Relaxed point defects in Y2Si2O7 (P21/m)

Each is one defect in a periodic cell, named by the atoms that it adds and removes. Nearby atoms may have rearranged, and its site needn't be the most stable one. Unless it was free, the lattice is the bulk crystal's, which may come from another functional.

One interstitial Ni atom (NiO42Si12Y12, charge -2), loosely relaxed in r2SCAN:
67
Lattice="5.0385 -8.0742 -0.0023 7.4035 0 -6.9528 7.712 0 6.9459" pbc="T T T"
Si 10.682 -6.061 -6.009
Y 13.08 -8.032 -5.203
O 7.007 -2.014 -4.809
O 11.601 -6.06 -4.606
Si 10.51 -1.886 -4.642
O 9.813 -3.337 -4.188
Si 5.63 -2.03 -3.981
O 9.723 -0.618 -3.848
Si 11.855 -6.082 -2.948
O 12.636 -7.472 -2.767
O 7.693 -7.376 -2.842
O 12.725 -4.734 -2.794
O 7.675 -4.642 -2.807
O 5.914 -2.033 -2.336
O 15.478 -6.052 -2.16
O 10.435 -6.012 -2.191
O 10.84 -2.038 -2.134
Y 9.603 -3.841 -1.813
Y 4.509 -0.055 -1.842
Y 4.453 -3.978 -1.744
Y 14.544 -3.946 -1.739
Y 9.571 -0.167 -1.713
O 3.279 -2.059 -1.6
O 8.316 -2.023 -1.184
O 13.395 -2.016 -1.232
Si 6.751 -2.014 -0.884
Si 11.822 -2.026 -0.852
O 1.078 -0.54 -0.427
O 16.238 -3.36 -0.267
O 6.123 -3.323 -0.187
O 6.144 -0.664 -0.238
O 11.348 -3.385 -0.107
O 11.316 -0.676 -0.098
O 8.852 -7.149 0.043
O 18.964 -7.375 0.219
O 13.937 -4.753 0.231
O 13.929 -7.419 0.297
O 3.825 -4.706 0.254
O 8.903 -4.554 0.265
Ni 2.936 -0.684 0.574
Si 13.338 -6.068 0.945
Si 8.279 -5.889 0.896
O 11.775 -6.075 1.321
O 16.832 -6.058 1.326
O 6.724 -5.966 1.267
Y 15.698 -4.087 1.744
Y 15.643 -8.004 1.788
Y 10.639 -4.095 1.786
Y 5.51 -0.004 1.776
Y 5.527 -4.056 1.852
O 9.691 -2.015 2.212
O 9.178 -6.055 2.302
O 14.261 -6.017 2.35
O 4.77 -2.083 2.473
O 7.469 -3.428 2.827
O 12.513 -3.409 2.838
O 7.421 -0.681 2.817
O 12.486 -0.664 2.832
Si 8.286 -2.04 3.005
Si 9.446 -6.06 3.962
Si 14.543 -6.013 3.997
O 10.295 -7.421 4.095
O 10.331 -4.717 4.11
O 8.508 -2.043 4.644
O 13.137 -6.041 4.778
Y 7.084 -0.092 5.163
Si 9.523 -1.996 6.107

One interstitial Ni atom (NiO42Si12Y12, charge -4), loosely relaxed in r2SCAN:
67
Lattice="5.0385 -8.0742 -0.0023 7.4035 0 -6.9528 7.712 0 6.9459" pbc="T T T"
Si 10.721 -6.043 -6.029
Y 12.955 -8.051 -5.121
O 6.966 -2.047 -4.867
O 11.646 -6.066 -4.611
O 9.853 -3.391 -4.19
O 4.793 -0.586 -4.153
O 9.835 -0.635 -4.212
Si 10.687 -2.001 -3.988
Si 11.918 -6.068 -2.952
Si 6.873 -6.024 -2.898
O 7.723 -7.382 -2.753
O 12.805 -7.407 -2.811
O 7.761 -4.682 -2.819
O 12.689 -4.678 -2.751
O 10.894 -1.986 -2.386
O 5.813 -2.002 -2.258
O 10.505 -6.111 -2.185
O 15.544 -6.095 -2.14
Y 4.512 -3.853 -1.84
Y 9.746 -3.884 -1.836
Y 4.581 -0.194 -1.817
Y 14.601 -3.839 -1.687
Y 9.654 -0.178 -1.73
O 8.356 -2.034 -1.489
O 3.313 -2.016 -1.197
O 13.414 -1.979 -1.096
Si 6.803 -2.036 -0.945
O 6.211 -3.503 -0.379
O 11.231 -3.358 -0.155
O 6.266 -0.663 -0.238
O 16.348 -3.35 -0.1
O 11.198 -0.675 -0.11
O 1.232 -0.639 -0.094
O 8.92 -4.951 0.023
Si 12.169 -2.002 -0.037
O 13.96 -7.353 0.248
O 18.985 -7.398 0.225
O 3.904 -4.728 0.216
O 8.954 -7.532 0.259
O 13.945 -4.687 0.315
Ni 8.033 -3.326 0.589
Si 8.328 -6.199 0.885
Si 13.358 -6.038 0.963
O 6.772 -6.135 1.267
O 11.792 -6.055 1.309
O 16.871 -6.038 1.325
Y 10.706 -8.057 1.742
Y 5.732 -4.06 1.756
Y 10.494 -4.059 1.801
Y 15.683 -4.09 1.829
Y 15.603 -7.991 1.878
O 4.668 -2.026 2.117
Si 13.03 -2.022 2.16
O 9.207 -6.062 2.313
Si 8.173 -2.152 2.342
O 14.269 -6.054 2.388
O 9.84 -1.922 2.515
O 12.427 -3.413 2.807
O 7.495 -0.674 2.784
O 7.328 -3.361 3.175
Si 9.508 -6.082 3.974
O 10.385 -7.436 4.079
O 10.347 -4.718 4.12
O 13.175 -6.04 4.812
O 8.494 -1.973 4.823
Y 7.23 -0.172 5.15
Si 9.456 -1.991 6.118

One interstitial Ni atom (NiO42Si12Y12, charge -3, atomic moments summing to 0.8 μB), loosely relaxed in r2SCAN:
67
Lattice="5.0385 -8.0742 -0.0023 7.4035 0 -6.9528 7.712 0 6.9459" pbc="T T T"
Si 10.708 -6.063 -6.035
Y 12.978 -8.049 -5.153
O 6.982 -2.033 -4.869
O 11.631 -6.081 -4.611
O 9.868 -3.395 -4.205
O 9.845 -0.622 -4.222
Si 10.683 -1.994 -3.993
Si 11.906 -6.092 -2.948
Si 6.875 -6.024 -2.901
O 7.703 -7.4 -2.772
O 12.808 -7.417 -2.818
O 7.766 -4.683 -2.798
O 12.666 -4.683 -2.774
O 10.873 -1.992 -2.391
O 10.495 -6.114 -2.181
O 5.805 -2.006 -2.246
O 15.55 -6.074 -2.132
Y 4.537 -3.866 -1.805
Y 9.758 -3.894 -1.839
Y 4.544 -0.179 -1.816
Y 14.594 -3.863 -1.692
Y 9.671 -0.158 -1.727
O 8.356 -2.015 -1.452
O 3.308 -2.029 -1.223
O 13.415 -1.998 -1.115
Si 6.795 -1.952 -0.964
O 6.275 -0.59 -0.253
O 6.212 -3.349 -0.233
O 11.218 -3.354 -0.147
O 16.335 -3.361 -0.131
O 1.221 -0.655 -0.137
O 11.211 -0.68 -0.116
Si 12.177 -2.01 -0.047
O 8.977 -4.901 0.099
O 18.982 -7.412 0.225
O 3.915 -4.741 0.231
O 8.938 -7.499 0.255
O 13.968 -7.365 0.255
O 13.938 -4.693 0.302
Ni 8.001 -3.296 0.549
Si 8.335 -6.17 0.905
Si 13.371 -6.046 0.959
O 6.776 -6.089 1.264
O 11.808 -6.062 1.331
O 16.86 -6.048 1.316
Y 10.679 -8.045 1.74
Y 5.61 -4.103 1.815
Y 10.6 -4.116 1.835
Y 15.685 -4.086 1.811
Y 15.604 -7.996 1.856
O 4.677 -2.023 2.132
Si 13.046 -2.022 2.145
O 9.222 -6.057 2.332
O 14.278 -6.044 2.385
Si 8.143 -2.148 2.38
O 9.81 -1.999 2.426
O 12.471 -3.423 2.816
O 7.469 -0.685 2.797
O 12.483 -0.61 2.797
O 7.352 -3.438 3.111
Si 9.522 -6.08 3.997
O 10.379 -7.445 4.094
O 10.386 -4.727 4.134
O 13.184 -6.028 4.822
O 8.491 -1.998 4.769
Y 7.221 -0.169 5.164
Si 9.447 -2.01 6.078

One interstitial Ni atom (NiO42Si12Y12, charge -1, atomic moments summing to 0.8 μB), loosely relaxed in r2SCAN:
67
Lattice="5.0385 -8.0742 -0.0023 7.4035 0 -6.9528 7.712 0 6.9459" pbc="T T T"
Si 10.692 -6.073 -6.04
Y 13.013 -8.035 -5.229
O 7.067 -2.031 -4.747
O 11.611 -6.062 -4.633
O 9.848 -3.407 -4.145
O 4.826 -0.669 -4.103
O 9.834 -0.663 -4.143
Si 10.679 -2.03 -3.991
Si 5.685 -2.035 -3.904
Si 11.864 -6.08 -2.979
O 12.744 -7.426 -2.862
O 7.701 -4.702 -2.857
O 7.683 -7.429 -2.837
O 12.652 -4.686 -2.794
O 5.939 -2.036 -2.264
O 10.943 -2.028 -2.339
O 10.457 -6.113 -2.198
O 15.491 -6.037 -2.196
Y 4.502 -3.96 -1.768
Y 9.557 -4.03 -1.799
Y 14.558 -3.944 -1.783
Y 4.489 -0.13 -1.759
Y 9.55 -0.04 -1.797
O 8.395 -2.037 -1.389
O 3.299 -2.042 -1.342
O 13.406 -2.016 -1.278
Si 11.846 -2.024 -0.924
Si 6.865 -2.033 -0.68
O 6.119 -3.43 -0.263
O 16.281 -3.358 -0.276
O 1.165 -0.707 -0.272
O 6.133 -0.626 -0.273
O 11.268 -3.362 -0.233
O 11.263 -0.69 -0.23
O 8.87 -7.466 0.246
O 18.986 -7.414 0.23
O 13.98 -7.327 0.166
O 8.938 -4.813 0.167
O 3.843 -4.737 0.219
O 13.944 -4.675 0.252
Ni 8.8 -2.034 0.573
Si 8.324 -6.106 0.904
Si 13.377 -6.032 0.905
O 6.763 -6.075 1.283
O 11.813 -6.062 1.274
O 16.842 -6.07 1.289
Y 10.661 -8.03 1.746
Y 15.694 -4.097 1.724
Y 15.707 -8.011 1.782
Y 5.609 -4.115 1.752
Y 10.673 -4.129 1.777
O 4.675 -2.03 2.169
O 9.243 -6.074 2.313
O 14.283 -6.071 2.315
O 9.814 -2.035 2.289
Si 8.166 -2.032 2.744
O 12.541 -3.402 2.842
O 7.394 -3.481 2.93
O 7.405 -0.577 2.931
Si 9.492 -6.063 3.971
Si 14.549 -6.063 3.967
O 10.294 -7.45 4.145
O 10.364 -4.715 4.1
O 8.522 -2.032 4.54
O 13.156 -6.056 4.771
Y 7.174 -0.087 5.161
Si 9.436 -2.034 5.926

One interstitial Ni atom (NiO42Si12Y12, charge +1, atomic moments summing to 1 μB), loosely relaxed in r2SCAN:
67
Lattice="5.0385 -8.0742 -0.0023 7.4035 0 -6.9528 7.712 0 6.9459" pbc="T T T"
Si 10.698 -6.063 -6.035
Y 13.033 -7.998 -5.223
O 7.068 -2.011 -4.774
O 11.61 -6.077 -4.626
O 9.807 -3.4 -4.14
O 4.808 -0.664 -4.118
O 9.847 -0.641 -4.143
Si 5.669 -2.024 -3.981
Si 10.657 -2.033 -3.997
Si 11.873 -6.08 -2.977
O 12.753 -7.423 -2.829
O 7.682 -4.724 -2.835
O 12.657 -4.677 -2.815
O 5.884 -2.032 -2.33
O 10.914 -2.037 -2.339
O 10.463 -6.105 -2.193
O 15.508 -6.025 -2.194
Y 9.575 -4.061 -1.846
Y 14.528 -3.98 -1.754
Y 9.596 -0.007 -1.834
Y 4.494 -3.989 -1.746
Y 4.452 -0.088 -1.745
O 3.321 -2.043 -1.274
O 8.328 -2.028 -1.342
O 13.403 -2.026 -1.296
Si 6.747 -2.024 -0.905
Si 11.842 -2.039 -0.937
O 6.194 -3.376 -0.234
O 11.267 -3.379 -0.241
O 16.261 -3.362 -0.236
O 1.186 -0.682 -0.24
O 6.168 -0.683 -0.232
O 11.244 -0.716 -0.228
O 18.975 -7.406 0.224
O 8.918 -7.27 0.182
O 13.954 -4.856 0.182
O 3.865 -4.726 0.232
O 13.953 -7.556 0.258
O 8.907 -4.573 0.267
Ni 8.948 -2.096 0.441
Si 13.383 -6.177 0.906
Si 8.328 -5.959 0.913
O 11.82 -6.135 1.278
O 16.846 -6.053 1.286
O 6.77 -6.013 1.286
Y 15.649 -4.118 1.734
Y 10.582 -8.023 1.76
Y 15.779 -7.969 1.785
Y 10.779 -4.193 1.775
Y 5.572 -4.108 1.767
O 4.651 -2.033 2.161
O 9.676 -2.049 2.196
O 14.288 -6.11 2.313
O 9.254 -6.016 2.315
O 12.563 -3.411 2.803
O 7.407 -0.661 2.844
O 7.415 -3.415 2.864
Si 8.236 -2.035 2.996
Si 14.535 -6.088 3.97
Si 9.509 -6.036 3.969
O 15.381 -7.459 4.11
O 10.301 -7.435 4.125
O 10.383 -4.689 4.111
O 8.561 -2.025 4.621
O 13.135 -6.074 4.761
Y 7.144 -0.066 5.194
Si 9.466 -2.034 6.03

One interstitial Ni atom (NiO42Si12Y12, charge +3, atomic moments summing to 1 μB), loosely relaxed in r2SCAN:
67
Lattice="5.0385 -8.0742 -0.0023 7.4035 0 -6.9528 7.712 0 6.9459" pbc="T T T"
Si 10.685 -6.073 -6.027
Y 13.03 -8.024 -5.243
O 7.047 -2.002 -4.759
O 11.567 -6.113 -4.596
O 9.865 -3.394 -4.153
O 9.85 -0.61 -4.164
Si 5.643 -2.022 -3.982
Si 10.663 -1.988 -3.998
Si 11.885 -6.14 -2.952
O 12.74 -7.499 -2.813
O 7.719 -4.737 -2.792
O 12.709 -4.736 -2.828
O 5.928 -2.097 -2.317
O 10.878 -2.007 -2.337
O 15.495 -5.983 -2.184
O 10.486 -6.11 -2.15
Y 9.647 -4.065 -1.886
Y 14.671 -8.052 -1.788
Y 4.43 -4.023 -1.788
Y 4.363 -0.049 -1.756
Y 14.493 -4.006 -1.62
O 13.391 -2.029 -1.358
O 3.327 -2.057 -1.276
O 8.391 -2.052 -0.973
Si 11.835 -2.021 -0.95
Si 6.75 -1.867 -0.952
O 11.253 -3.372 -0.272
O 1.154 -0.7 -0.304
O 6.151 -0.568 -0.275
O 16.266 -3.377 -0.225
O 11.281 -0.684 -0.245
O 6.436 -3.205 -0.018
O 13.985 -7.398 0.213
O 18.964 -7.41 0.234
O 8.855 -7.285 0.206
O 3.903 -4.734 0.246
O 8.854 -4.616 0.242
O 13.888 -4.711 0.29
Ni 8.121 -2.894 0.752
Si 13.374 -6.099 0.939
Si 8.259 -5.999 0.948
O 11.807 -6.121 1.296
O 6.707 -5.968 1.313
O 16.83 -6.036 1.263
Y 15.75 -7.947 1.708
Y 10.836 -4.188 1.731
Y 10.555 -7.973 1.772
Y 15.67 -4.096 1.777
Y 5.385 -4.134 1.862
O 9.509 -2.084 1.889
O 4.679 -1.998 2.188
O 14.286 -6.057 2.332
O 9.219 -5.975 2.313
O 7.469 -3.281 2.477
O 12.537 -3.41 2.837
O 12.456 -0.691 2.868
O 7.447 -0.584 2.865
Si 8.282 -1.932 2.998
Si 14.529 -6.078 3.983
Si 9.487 -6.006 3.965
O 15.314 -7.491 4.085
O 10.285 -7.4 4.113
O 10.366 -4.655 4.084
O 8.598 -2.163 4.558
O 13.13 -6.04 4.783
Y 7.109 -0.031 5.211
Si 9.468 -2.061 6.024

One interstitial Co atom (CoO42Si12Y12, charge +3, atomic moments summing to 1.9 μB), loosely relaxed in r2SCAN:
67
Lattice="5.0385 -8.0742 -0.0023 7.4035 0 -6.9528 7.712 0 6.9459" pbc="T T T"
Si 10.689 -6.07 -6.024
Y 13.027 -8.022 -5.243
O 7.045 -2.002 -4.754
O 11.57 -6.114 -4.593
O 9.863 -3.392 -4.154
O 9.849 -0.611 -4.164
Si 5.644 -2.02 -3.972
Si 10.664 -1.988 -4.001
Si 11.882 -6.147 -2.948
O 12.736 -7.506 -2.808
O 7.713 -4.732 -2.788
O 12.703 -4.741 -2.817
O 5.927 -2.106 -2.307
O 10.888 -2.01 -2.341
O 10.478 -6.112 -2.154
O 15.495 -5.984 -2.189
Y 9.647 -4.065 -1.9
Y 14.676 -8.055 -1.79
Y 4.424 -4.017 -1.78
Y 4.353 -0.046 -1.754
Y 14.5 -4.007 -1.629
O 13.393 -2.035 -1.351
O 3.325 -2.055 -1.275
O 8.399 -2.041 -1.014
Si 6.769 -1.828 -0.959
Si 11.836 -2.024 -0.948
O 11.238 -3.369 -0.267
O 1.15 -0.702 -0.304
O 6.164 -0.522 -0.303
O 16.27 -3.376 -0.225
O 11.283 -0.687 -0.244
O 6.447 -3.129 0.031
O 13.991 -7.396 0.211
O 18.963 -7.406 0.233
O 8.846 -7.308 0.218
O 8.847 -4.634 0.227
O 3.912 -4.731 0.253
O 13.885 -4.708 0.286
Co 8.146 -2.915 0.737
Si 13.379 -6.098 0.934
Si 8.261 -6.014 0.95
O 11.812 -6.123 1.298
O 6.706 -5.971 1.305
O 16.833 -6.033 1.264
Y 15.749 -7.947 1.708
Y 10.849 -4.2 1.737
Y 10.557 -7.982 1.764
Y 15.67 -4.096 1.774
Y 5.396 -4.137 1.875
O 9.482 -2.067 1.869
O 4.678 -2.002 2.184
O 14.287 -6.053 2.33
O 9.225 -5.977 2.309
O 7.481 -3.324 2.51
O 12.532 -3.406 2.843
O 12.455 -0.689 2.876
O 7.419 -0.608 2.874
Si 8.265 -1.951 2.996
Si 14.524 -6.073 3.983
Si 9.487 -6.008 3.962
O 15.307 -7.487 4.086
O 10.283 -7.403 4.111
O 10.368 -4.658 4.082
O 8.603 -2.163 4.556
O 13.123 -6.036 4.779
Y 7.106 -0.032 5.209
Si 9.466 -2.059 6.021

One interstitial Co atom (CoO42Si12Y12, charge +1, atomic moments summing to 2 μB), loosely relaxed in r2SCAN:
67
Lattice="5.0385 -8.0742 -0.0023 7.4035 0 -6.9528 7.712 0 6.9459" pbc="T T T"
Si 10.683 -6.042 -6.035
Y 13.003 -7.997 -5.207
O 7.028 -1.997 -4.794
O 11.584 -6.055 -4.619
O 9.829 -3.374 -4.151
O 9.829 -0.622 -4.147
Si 5.624 -2 -4.01
Si 10.665 -1.994 -4.006
Si 11.87 -6.064 -2.971
O 12.721 -7.428 -2.832
O 7.68 -4.682 -2.838
O 12.699 -4.679 -2.836
O 5.881 -2.011 -2.358
O 10.924 -2.004 -2.353
O 10.465 -6.059 -2.179
O 15.502 -6.019 -2.19
Y 4.476 -3.967 -1.764
Y 9.568 -3.991 -1.843
Y 4.438 -0.043 -1.77
Y 9.56 -0.023 -1.784
Y 14.549 -3.963 -1.74
O 3.333 -2.012 -1.276
O 8.37 -2.003 -1.252
O 13.404 -2.007 -1.314
Si 6.767 -1.949 -0.967
Si 11.84 -2.013 -0.945
O 11.256 -3.357 -0.265
O 6.184 -0.626 -0.273
O 6.271 -3.314 -0.218
O 16.289 -3.342 -0.233
O 1.178 -0.663 -0.236
O 11.257 -0.681 -0.248
O 8.888 -7.375 0.226
O 13.956 -7.394 0.211
O 18.971 -7.38 0.225
O 3.879 -4.707 0.231
O 8.873 -4.721 0.184
O 13.932 -4.715 0.218
Co 8.199 -2.882 0.749
Si 8.297 -6.056 0.922
Si 13.367 -6.062 0.901
O 11.802 -6.067 1.266
O 6.741 -6.024 1.3
O 16.829 -6.031 1.266
Y 10.621 -7.989 1.745
Y 15.7 -7.967 1.721
Y 10.724 -4.128 1.737
Y 15.666 -4.085 1.743
Y 5.534 -4.098 1.778
O 9.642 -2.011 2.093
O 4.666 -1.999 2.156
O 9.235 -6.011 2.31
O 14.27 -6.041 2.312
O 7.463 -3.358 2.785
O 12.509 -3.382 2.805
O 12.475 -0.642 2.809
O 7.442 -0.608 2.856
Si 8.288 -1.967 3.011
Si 9.499 -6.025 3.966
Si 14.529 -6.044 3.964
O 10.324 -7.405 4.109
O 15.359 -7.426 4.096
O 10.36 -4.664 4.104
O 8.583 -2.018 4.625
O 13.132 -6.031 4.767
Y 7.144 -0.034 5.204
Si 9.482 -2.006 6.044

One interstitial Co atom (CoO42Si12Y12, charge -1, atomic moments summing to 1.9 μB), loosely relaxed in r2SCAN:
67
Lattice="5.0385 -8.0742 -0.0023 7.4035 0 -6.9528 7.712 0 6.9459" pbc="T T T"
Si 10.692 -6.072 -6.042
Y 13.022 -8.019 -5.241
O 7.095 -2.025 -4.745
O 11.615 -6.06 -4.637
O 9.831 -3.404 -4.153
O 9.842 -0.651 -4.151
O 4.858 -0.668 -4.103
Si 10.667 -2.031 -4
Si 5.719 -2.033 -3.893
Si 11.859 -6.063 -2.982
O 12.752 -7.4 -2.853
O 7.698 -4.721 -2.863
O 7.686 -7.443 -2.831
O 12.632 -4.661 -2.8
O 5.93 -2.033 -2.258
O 10.941 -2.034 -2.347
O 10.45 -6.103 -2.205
O 15.491 -6.032 -2.195
Y 9.544 -4.027 -1.826
Y 4.518 -3.95 -1.756
Y 14.554 -3.934 -1.793
Y 4.492 -0.133 -1.752
Y 9.554 -0.038 -1.828
O 8.376 -2.029 -1.476
O 3.293 -2.044 -1.33
O 13.394 -2.021 -1.257
Si 11.832 -2.031 -0.923
Si 6.875 -2.031 -0.646
O 6.111 -3.439 -0.271
O 16.263 -3.353 -0.27
O 1.172 -0.698 -0.268
O 6.094 -0.63 -0.27
O 11.242 -3.36 -0.224
O 11.226 -0.712 -0.221
O 13.958 -7.486 0.231
O 18.984 -7.413 0.227
O 8.892 -7.34 0.2
O 13.968 -4.801 0.2
O 3.834 -4.733 0.218
O 8.922 -4.659 0.239
Co 8.797 -2.018 0.529
Si 13.386 -6.126 0.905
Si 8.334 -6.015 0.911
O 11.824 -6.09 1.277
O 16.844 -6.076 1.293
O 6.772 -6.043 1.287
Y 10.639 -8.028 1.744
Y 5.606 -4.097 1.747
Y 15.674 -4.113 1.71
Y 15.754 -8.026 1.827
Y 10.734 -4.136 1.817
O 4.657 -2.028 2.154
O 14.291 -6.104 2.314
O 9.255 -6.045 2.318
O 9.846 -2.05 2.33
Si 8.15 -2.033 2.688
O 12.59 -3.41 2.833
O 7.389 -3.488 2.94
O 7.381 -0.58 2.94
Si 9.497 -6.059 3.978
Si 14.546 -6.081 3.968
O 10.276 -7.459 4.146
O 10.385 -4.723 4.119
O 8.508 -2.027 4.546
O 13.153 -6.067 4.768
Y 7.174 -0.103 5.156
Si 9.426 -2.033 5.925

One interstitial Co atom (CoO42Si12Y12, charge -3), loosely relaxed in r2SCAN:
67
Lattice="5.0385 -8.0742 -0.0023 7.4035 0 -6.9528 7.712 0 6.9459" pbc="T T T"
Si 10.684 -6.073 -6.003
Y 13.139 -8.055 -5.245
O 6.999 -2.021 -4.81
Si 10.531 -1.868 -4.693
O 11.585 -6.052 -4.594
O 9.845 -3.338 -4.207
Si 5.626 -2.033 -3.977
O 9.731 -0.64 -3.835
O 7.686 -7.374 -2.86
Si 11.854 -6.1 -2.94
O 12.666 -7.469 -2.763
O 12.715 -4.741 -2.776
O 7.69 -4.644 -2.806
O 5.922 -2.047 -2.335
O 10.436 -6.037 -2.177
O 15.477 -6.05 -2.152
O 10.844 -2.054 -2.106
Y 9.628 -3.856 -1.818
Y 4.438 -0.109 -1.785
Y 4.458 -3.991 -1.738
Y 14.562 -3.928 -1.742
O 3.268 -2.136 -1.7
Y 9.573 -0.178 -1.719
O 8.321 -2.038 -1.186
O 13.394 -2.017 -1.21
Si 6.756 -2.017 -0.884
Si 11.823 -2.033 -0.828
O 1.076 -0.485 -0.484
O 16.237 -3.349 -0.281
O 6.166 -0.656 -0.25
O 6.118 -3.315 -0.176
O 11.362 -3.39 -0.076
O 11.314 -0.679 -0.084
O 8.832 -7.102 0.043
O 18.952 -7.38 0.208
O 13.947 -4.748 0.223
O 13.933 -7.411 0.296
O 3.822 -4.716 0.256
O 8.906 -4.523 0.275
Co 2.893 -0.634 0.58
Si 13.339 -6.057 0.939
Si 8.266 -5.853 0.904
O 11.777 -6.06 1.314
O 16.83 -6.061 1.325
O 6.712 -5.913 1.273
Y 15.726 -4.062 1.725
Y 5.462 -0.017 1.747
Y 15.636 -8.003 1.795
Y 10.636 -4.096 1.807
Y 5.498 -4.052 1.873
O 9.679 -2.014 2.207
O 9.164 -6.03 2.31
O 14.265 -6 2.343
O 4.788 -2.094 2.5
O 7.463 -3.43 2.828
O 12.521 -3.421 2.84
O 7.412 -0.681 2.807
O 12.463 -0.683 2.843
Si 8.277 -2.037 3.013
Si 9.441 -6.071 3.964
Si 14.546 -6.007 3.985
O 10.271 -7.44 4.089
O 10.346 -4.745 4.117
O 8.499 -2.04 4.645
O 13.14 -6.04 4.763
Y 7.086 -0.106 5.148
Si 9.586 -1.968 6.158

One interstitial Co atom (CoO42Si12Y12, charge -2, atomic moments summing to 1 μB), loosely relaxed in r2SCAN:
67
Lattice="5.0385 -8.0742 -0.0023 7.4035 0 -6.9528 7.712 0 6.9459" pbc="T T T"
Si 10.673 -6.042 -6.003
Y 13.023 -8.006 -5.157
O 7.011 -2.014 -4.8
Si 10.461 -1.866 -4.746
O 11.587 -6.041 -4.593
O 9.807 -3.321 -4.228
Si 5.635 -2.04 -3.973
O 9.73 -0.607 -3.885
Si 11.844 -6.07 -2.933
O 12.648 -7.452 -2.767
O 7.695 -7.392 -2.838
O 7.679 -4.652 -2.807
O 12.706 -4.715 -2.78
O 5.926 -2.035 -2.33
O 15.484 -6.054 -2.154
O 10.427 -6.023 -2.174
O 10.845 -2.045 -2.135
Y 9.607 -3.841 -1.819
Y 4.485 -0.094 -1.824
Y 4.483 -4.004 -1.746
Y 14.551 -3.946 -1.739
O 3.291 -2.137 -1.676
Y 9.585 -0.173 -1.734
O 8.322 -2.018 -1.182
O 13.398 -2.024 -1.234
Si 6.757 -2.018 -0.875
Si 11.825 -2.032 -0.854
O 16.259 -3.406 -0.293
O 1 -0.626 -0.344
O 6.138 -3.333 -0.182
O 6.136 -0.678 -0.219
O 11.351 -3.386 -0.1
O 11.322 -0.677 -0.106
O 8.89 -7.141 0.089
O 18.952 -7.356 0.225
O 13.936 -4.757 0.227
O 13.935 -7.425 0.285
O 3.829 -4.694 0.261
O 8.914 -4.548 0.27
Co 2.796 -0.584 0.479
Si 13.349 -6.075 0.94
Si 8.285 -5.869 0.922
O 11.786 -6.078 1.323
O 16.824 -6.053 1.329
O 6.727 -5.933 1.283
Y 15.692 -4.08 1.731
Y 10.586 -8.051 1.802
Y 15.651 -8.008 1.783
Y 10.652 -4.093 1.795
Y 5.507 -4.034 1.861
O 9.688 -2.017 2.206
O 9.189 -6.043 2.321
O 14.266 -6.028 2.347
O 4.728 -2.032 2.374
O 7.449 -3.403 2.841
O 12.537 -3.428 2.837
O 7.432 -0.665 2.828
O 12.485 -0.679 2.834
Si 8.291 -2.03 3.014
Si 9.459 -6.062 3.979
Si 14.553 -6.026 3.991
O 10.303 -7.427 4.107
O 10.352 -4.728 4.118
O 8.527 -2.027 4.65
O 13.155 -6.068 4.788
Y 7.091 -0.102 5.19
Si 9.564 -2.036 6.101

One interstitial Co atom (CoO42Si12Y12, atomic moments summing to 1.2 μB), loosely relaxed in r2SCAN:
67
Lattice="5.0385 -8.0742 -0.0023 7.4035 0 -6.9528 7.712 0 6.9459" pbc="T T T"
Si 10.692 -6.08 -6.042
Y 13.03 -8.014 -5.238
O 7.075 -2.019 -4.75
O 11.606 -6.086 -4.63
O 9.834 -3.398 -4.149
O 4.816 -0.676 -4.099
O 9.844 -0.644 -4.148
Si 10.669 -2.023 -3.995
Si 5.69 -2.029 -3.921
Si 11.864 -6.09 -2.977
O 7.678 -7.449 -2.84
O 12.747 -7.43 -2.839
O 7.705 -4.717 -2.843
O 12.638 -4.684 -2.807
O 5.923 -2.031 -2.276
O 10.922 -2.027 -2.336
O 10.458 -6.114 -2.192
O 15.494 -6.04 -2.191
Y 9.577 -4.044 -1.834
Y 14.536 -3.963 -1.776
Y 9.561 -0.035 -1.803
Y 4.499 -3.977 -1.748
Y 4.472 -0.112 -1.747
O 8.354 -2.051 -1.372
O 3.306 -2.045 -1.316
O 13.406 -2.017 -1.305
Si 11.849 -2.014 -0.932
Si 6.81 -2.042 -0.776
O 16.26 -3.355 -0.27
O 1.174 -0.693 -0.272
O 6.133 -3.416 -0.242
O 11.272 -3.346 -0.224
O 6.143 -0.665 -0.235
O 11.279 -0.676 -0.234
O 13.973 -7.454 0.228
O 18.987 -7.413 0.215
O 8.903 -7.313 0.198
O 13.952 -4.773 0.213
O 3.84 -4.735 0.231
O 8.912 -4.629 0.241
Co 8.901 -2.213 0.489
Si 13.385 -6.11 0.91
Si 8.323 -5.991 0.911
O 11.821 -6.095 1.277
O 16.843 -6.072 1.288
O 6.763 -6.031 1.284
Y 15.677 -4.106 1.722
Y 10.611 -8.013 1.753
Y 15.747 -7.997 1.789
Y 10.751 -4.157 1.796
Y 5.565 -4.111 1.765
O 9.74 -2.053 2.238
O 4.664 -2.023 2.165
O 14.292 -6.082 2.317
O 9.245 -6.024 2.317
O 12.567 -3.409 2.843
O 7.384 -3.455 2.9
Si 8.193 -2.042 2.855
O 7.397 -0.621 2.865
Si 14.551 -6.075 3.971
Si 9.495 -6.045 3.975
O 10.301 -7.436 4.121
O 10.368 -4.698 4.119
O 8.537 -2.027 4.556
O 13.151 -6.064 4.764
Y 7.164 -0.074 5.159
Si 9.444 -2.033 5.957
